Relaxed crystal structures

CuZrTe2 (Pm), relaxed in r2SCAN:
{"group": "Pm", "cell": {"a": 6.905, "b": 4.134, "c": 7.172, "beta": 92.3}, "sites": [["Cu", "1a", 0, 0, 0], ["Cu", "1b", 0.0993, 0.5, 0.4413], ["Zr", "1a", 0.4196, 0, 0.3245], ["Zr", "1b", 0.4399, 0.5, 0.7311], ["Te", "1a", 0.1417, 0, 0.6479], ["Te", "1a", 0.6395, 0, 0.9611], ["Te", "1b", 0.1914, 0.5, 0.0997], ["Te", "1b", 0.702, 0.5, 0.4354]]}

Zr2CoCu (Fm-3m), relaxed in r2SCAN:
{"group": "Fm-3m", "cell": {"a": 6.476}, "sites": [["Cu", "4a", 0, 0, 0], ["Co", "4b", 0.5, 0.5, 0.5], ["Zr", "8c", 0.25, 0.25, 0.25]]}

Zr2RuCu (Fm-3m), relaxed in r2SCAN:
{"group": "Fm-3m", "cell": {"a": 6.526}, "sites": [["Cu", "4a", 0, 0, 0], ["Ru", "4b", 0.5, 0.5, 0.5], ["Zr", "8c", 0.25, 0.25, 0.25]]}

Zr2CuZn (Fm-3m), relaxed in PBEsol:
{"group": "Fm-3m", "cell": {"a": 6.52}, "sites": [["Cu", "4a", 0, 0, 0], ["Zn", "4b", 0.5, 0.5, 0.5], ["Zr", "8c", 0.25, 0.25, 0.25]]}

Zr4OsCu (I422), relaxed in r2SCAN:
{"group": "I422", "cell": {"a": 6.549, "c": 5.487}, "sites": [["Cu", "2a", 0, 0, 0], ["Os", "2b", 0, 0, 0.5], ["Zr", "8j", 0.1678, 0.6678, 0.25]]}

Zr4RhCu (I422), relaxed in PBEsol:
{"group": "I422", "cell": {"a": 6.555, "c": 5.221}, "sites": [["Cu", "2a", 0, 0, 0], ["Rh", "2b", 0, 0, 0.5], ["Zr", "8j", 0.1607, 0.6607, 0.25]]}

Zr4RhCu (I422), relaxed in r2SCAN:
{"group": "I422", "cell": {"a": 6.603, "c": 5.315}, "sites": [["Cu", "2a", 0, 0, 0], ["Rh", "2b", 0, 0, 0.5], ["Zr", "8j", 0.1618, 0.6618, 0.25]]}

Zr4RuCu (I422), relaxed in PBEsol:
{"group": "I422", "cell": {"a": 6.491, "c": 5.329}, "sites": [["Cu", "2a", 0, 0, 0], ["Ru", "2b", 0, 0, 0.5], ["Zr", "8j", 0.1638, 0.6638, 0.25]]}

Zr4RhCu (P4/nbm), relaxed in r2SCAN:
{"group": "P4/nbm", "origin": 1, "cell": {"a": 6.589, "c": 5.318}, "sites": [["Cu", "2a", 0, 0, 0], ["Rh", "2b", 0, 0, 0.5], ["Zr", "8m", 0.1609, 0.6609, 0.2446]]}

Zr4RhCu (P4/mmm), relaxed in r2SCAN:
{"group": "P4/mmm", "cell": {"a": 3.271, "c": 10.874}, "sites": [["Cu", "1a", 0, 0, 0], ["Rh", "1d", 0.5, 0.5, 0.5], ["Zr", "2h", 0.5, 0.5, 0.1568], ["Zr", "2g", 0, 0, 0.3487]]}

Zr4RhCu (P4/mcc), relaxed in r2SCAN:
{"group": "P4/mcc", "cell": {"a": 6.535, "c": 5.482}, "sites": [["Cu", "2a", 0, 0, 0.25], ["Rh", "2c", 0.5, 0.5, 0.25], ["Zr", "8m", 0.1637, 0.6618, 0]]}
